Relaxed structures from a DFT study of SnBr4 adsorbed on α-cristobalite SiO2(101) with 4.9 single silanols per nm²

They can include metastable forms and reference structures, such as a clean host or a free molecule. Learned potentials proposed many of the starting structures, and made any amorphous part.

A slab (Br4H16O64Si32Sn), relaxed in r2SCAN+rVV10 with the first 40 atoms held:
117
Lattice="12.8567 0 0 -2.0524 12.6918 0 0 0 29" pbc="T T F"
H 7.08 2.814 5
H 3.353 5.987 5
H -0.375 9.16 5
H 8.755 12.333 5
H 1.73 0.184 5.474
H 10.859 3.357 5.474
H 7.132 6.53 5.474
H 3.405 9.703 5.474
O 5.86 1.102 6.332
O 2.133 4.275 6.332
O 11.262 7.448 6.332
O 7.535 10.621 6.332
Si 6.589 2.542 6.355
Si 2.862 5.715 6.355
Si -0.866 8.888 6.355
Si 8.264 12.061 6.355
Si 2.254 0.294 6.843
O 9.267 0.518 6.773
Si 11.383 3.467 6.843
O 5.539 3.691 6.773
Si 7.656 6.64 6.843
O 1.812 6.864 6.773
Si 3.929 9.813 6.843
O 10.941 10.037 6.773
O 0 2.816 6.898
O 9.129 5.989 6.898
O 5.402 9.162 6.898
O 1.675 12.335 6.898
Si 5.232 0.017 7.345
O 2.383 1.84 7.29
Si 1.505 3.19 7.345
O 11.512 5.013 7.29
Si 10.634 6.363 7.345
O 7.785 8.186 7.29
Si 6.907 9.536 7.345
O 4.058 11.358 7.29
O 7.806 2.577 7.414
O 4.078 5.75 7.414
O 0.351 8.923 7.414
O 9.48 12.096 7.414
Si 9.107 1.719 7.853
O 10.408 2.675 7.864
Si 5.379 4.894 7.856
O 6.682 5.847 7.863
Si 1.65 8.066 7.854
O 2.954 9.02 7.864
Si 10.776 11.236 7.851
O -0.775 12.189 7.865
O 5.233 0.635 8.837
O 1.528 3.824 8.828
O 10.659 7.002 8.824
O 6.952 10.185 8.817
O 10.543 10.655 9.338
O 8.923 1.148 9.354
O 5.195 4.349 9.368
O 1.455 7.509 9.359
O 9.234 5.311 10.239
O 5.496 8.484 10.186
Si 6.276 9.903 10.245
Si 4.579 0.394 10.291
O 0.106 2.137 10.251
Si 0.87 3.565 10.274
Si 9.998 6.74 10.267
O 1.708 11.69 10.283
O -0.158 4.764 10.614
O 8.965 7.932 10.608
O 5.234 11.094 10.574
O 3.603 1.627 10.652
Si 9.413 1.34 10.888
Si 5.676 4.55 10.904
Si 1.931 7.7 10.896
Si 11.049 10.831 10.866
O -0.342 10.183 11.032
O 10.885 0.735 11.124
O 7.147 3.938 11.139
O 3.413 7.103 11.113
O 9.506 2.898 11.294
O 5.786 6.111 11.316
O 2.038 9.257 11.319
O -1.661 12.391 11.259
O 5.769 0.378 11.39
Si 12.437 1.089 11.381
O 2.031 3.6 11.398
Si 8.698 4.291 11.388
O 11.163 6.769 11.389
Si 4.954 7.492 11.356
O 7.419 9.922 11.384
Si 1.172 10.622 11.384
Si 5.048 12.228 11.709
O 8.366 0.524 11.82
Si 3.36 2.764 11.783
Si -0.381 5.897 11.753
O 0.898 6.884 11.837
Si 8.737 9.057 11.755
O 10.007 10.054 11.832
O 4.632 3.76 11.852
O -0.198 1.758 12.848
O 8.921 4.991 12.842
O 5.146 8.276 12.78
O 1.307 11.339 12.83
H 4.865 10.437 13.053
O 4.839 11.408 13.131
H 0.692 1.681 13.218
O 3.003 2.104 13.222
H 9.816 4.932 13.203
O -0.742 5.196 13.177
H 6.024 8.22 13.184
O 8.386 8.34 13.171
H 8.733 7.454 13.323
H -0.314 4.361 13.391
H 3.626 1.481 13.611
H 1.736 10.88 13.563
Br 6.292 1.49 14.596
Br 7.222 11.189 15.2
Br 3.169 10.201 15.521
Sn 4.915 11.985 15.535
Br 4.925 12.539 17.957

A slab (Br4H16O64Si32Sn), relaxed in r2SCAN+rVV10 with the first 40 atoms held:
117
Lattice="12.8567 0 0 -2.0524 12.6918 0 0 0 29" pbc="T T F"
H 7.08 2.814 5
H 3.353 5.987 5
H -0.375 9.16 5
H 8.755 12.333 5
H 1.73 0.184 5.474
H 10.859 3.357 5.474
H 7.132 6.53 5.474
H 3.405 9.703 5.474
O 5.86 1.102 6.332
O 2.133 4.275 6.332
O 11.262 7.448 6.332
O 7.535 10.621 6.332
Si 6.589 2.542 6.355
Si 2.862 5.715 6.355
Si -0.866 8.888 6.355
Si 8.264 12.061 6.355
Si 2.254 0.294 6.843
O 9.267 0.518 6.773
Si 11.383 3.467 6.843
O 5.539 3.691 6.773
Si 7.656 6.64 6.843
O 1.812 6.864 6.773
Si 3.929 9.813 6.843
O 10.941 10.037 6.773
O 0 2.816 6.898
O 9.129 5.989 6.898
O 5.402 9.162 6.898
O 1.675 12.335 6.898
Si 5.232 0.017 7.345
O 2.383 1.84 7.29
Si 1.505 3.19 7.345
O 11.512 5.013 7.29
Si 10.634 6.363 7.345
O 7.785 8.186 7.29
Si 6.907 9.536 7.345
O 4.058 11.358 7.29
O 7.806 2.577 7.414
O 4.078 5.75 7.414
O 0.351 8.923 7.414
O 9.48 12.096 7.414
Si 9.107 1.719 7.853
O 10.408 2.676 7.863
Si 5.378 4.892 7.855
O 6.68 5.846 7.864
Si 1.65 8.068 7.852
O 2.955 9.019 7.864
Si 10.775 11.237 7.85
O -0.774 12.187 7.866
O 5.258 0.625 8.84
O 1.534 3.825 8.826
O 10.665 7.003 8.823
O 6.932 10.171 8.826
O 10.531 10.665 9.34
O 8.927 1.152 9.353
O 5.185 4.331 9.36
O 1.45 7.523 9.36
O 0.122 2.108 10.226
O 9.2 5.316 10.206
O 5.487 8.495 10.237
Si 4.615 0.372 10.296
Si 0.872 3.543 10.265
Si 9.987 6.731 10.254
Si 6.271 9.915 10.271
O 1.753 11.658 10.276
O 3.602 1.589 10.626
O -0.175 4.724 10.606
O 8.964 7.929 10.597
O 5.253 11.116 10.618
Si 9.405 1.357 10.889
Si 5.66 4.527 10.898
Si 1.918 7.688 10.9
Si 11.045 10.83 10.865
O -0.34 10.192 11.003
O 10.879 0.749 11.128
O 7.135 3.921 11.132
O 3.399 7.095 11.117
O 9.518 2.923 11.276
O 5.768 6.089 11.3
O -1.675 12.384 11.285
O 5.772 0.379 11.423
Si 12.432 1.091 11.374
O 2.032 3.576 11.392
Si 8.682 4.298 11.364
O 11.144 6.729 11.385
Si 4.942 7.473 11.377
O 2.005 9.233 11.379
O 7.436 9.919 11.393
Si 1.17 10.62 11.377
Si -0.398 5.859 11.741
O 8.354 0.579 11.83
Si 3.356 2.719 11.759
O 4.614 3.733 11.844
O 0.88 6.847 11.813
Si 8.745 9.044 11.753
O 10.026 10.031 11.838
Si 5.062 12.233 11.784
O -0.192 1.795 12.827
O 8.905 5.02 12.811
O 5.122 8.185 12.834
O 1.291 11.392 12.804
H 0.71 1.746 13.173
O 3.01 2.01 13.184
H 9.8 4.957 13.172
O -0.739 5.144 13.166
H 6.014 8.174 13.206
O 8.424 8.309 13.169
H 4.838 10.559 13.236
O 4.913 11.52 13.228
H 3.397 1.141 13.341
H -0.38 4.26 13.309
H 8.702 7.39 13.26
H 1.533 10.88 13.585
Br -0.692 8.512 14.337
Br 2.5 5.814 14.611
Br 2.874 9.706 15.398
Sn 1.336 7.771 15.508
Br 0.773 7.333 17.851

A slab (Br4H16O64Si32Sn), relaxed in r2SCAN+rVV10 with the first 40 atoms held:
117
Lattice="12.8567 0 0 -2.0524 12.6918 0 0 0 29" pbc="T T F"
H 7.08 2.814 5
H 3.353 5.987 5
H -0.375 9.16 5
H 8.755 12.333 5
H 1.73 0.184 5.474
H 10.859 3.357 5.474
H 7.132 6.53 5.474
H 3.405 9.703 5.474
O 5.86 1.102 6.332
O 2.133 4.275 6.332
O 11.262 7.448 6.332
O 7.535 10.621 6.332
Si 6.589 2.542 6.355
Si 2.862 5.715 6.355
Si -0.866 8.888 6.355
Si 8.264 12.061 6.355
Si 2.254 0.294 6.843
O 9.267 0.518 6.773
Si 11.383 3.467 6.843
O 5.539 3.691 6.773
Si 7.656 6.64 6.843
O 1.812 6.864 6.773
Si 3.929 9.813 6.843
O 10.941 10.037 6.773
O 0 2.816 6.898
O 9.129 5.989 6.898
O 5.402 9.162 6.898
O 1.675 12.335 6.898
Si 5.232 0.017 7.345
O 2.383 1.84 7.29
Si 1.505 3.19 7.345
O 11.512 5.013 7.29
Si 10.634 6.363 7.345
O 7.785 8.186 7.29
Si 6.907 9.536 7.345
O 4.058 11.358 7.29
O 7.806 2.577 7.414
O 4.078 5.75 7.414
O 0.351 8.923 7.414
O 9.48 12.096 7.414
Si 9.106 1.718 7.854
O 10.407 2.675 7.864
Si 5.378 4.892 7.853
O 6.679 5.849 7.863
Si 1.651 8.063 7.85
O 2.951 9.022 7.863
Si 10.782 11.237 7.852
O -0.776 12.196 7.863
O 5.229 0.67 8.822
O 1.512 3.837 8.821
O 10.645 7.008 8.823
O 6.929 10.181 8.821
O 1.468 7.465 9.34
O 10.613 10.652 9.349
O 8.916 1.144 9.353
O 5.194 4.323 9.355
O 5.424 8.559 10.236
Si 4.552 0.47 10.269
O 0.024 2.221 10.26
Si 0.827 3.628 10.262
O 9.172 5.375 10.255
Si 9.961 6.79 10.264
Si 6.231 9.963 10.252
O 1.692 11.755 10.266
O 3.56 1.694 10.613
O -0.176 4.854 10.579
O 8.951 8.009 10.583
O 5.228 11.191 10.556
Si 9.376 1.37 10.892
Si 5.655 4.564 10.89
Si 1.924 7.718 10.874
Si 11.054 10.899 10.89
O 10.844 0.765 11.162
O 9.489 2.94 11.246
O 7.119 3.951 11.166
O 5.777 6.137 11.234
O 3.39 7.116 11.169
O 2.043 9.299 11.169
O -0.338 10.292 11.2
O -1.685 12.473 11.214
O 5.723 0.472 11.387
Si 12.392 1.153 11.385
O 1.985 3.658 11.389
Si 8.67 4.323 11.39
O 11.117 6.821 11.397
Si 4.938 7.507 11.378
O 7.379 9.977 11.393
Si 1.217 10.666 11.37
Si -0.41 5.964 11.739
Si 8.712 9.126 11.735
Si 4.99 12.29 11.723
O 8.314 0.591 11.837
Si 3.314 2.816 11.762
O 4.589 3.808 11.844
O 0.856 6.967 11.828
O 9.972 10.135 11.82
O 5.181 8.185 12.84
O -0.223 1.795 12.86
O 8.915 4.986 12.857
O 1.538 11.286 12.854
H 2.488 11.414 13.027
O 4.606 11.536 13.115
H 0.675 1.723 13.212
O 2.932 2.145 13.188
H 9.822 4.943 13.189
O -0.757 5.241 13.155
H 6.087 8.141 13.178
O 8.367 8.41 13.156
H 4.968 10.659 13.287
H -0.295 4.428 13.379
H 8.814 7.586 13.372
H 3.522 1.532 13.643
Br -1.288 11.124 14.617
Br 2.176 8.785 14.865
Br 4.379 0.125 15.625
Sn 0.927 10.769 15.603
Br 0.486 10.363 17.996
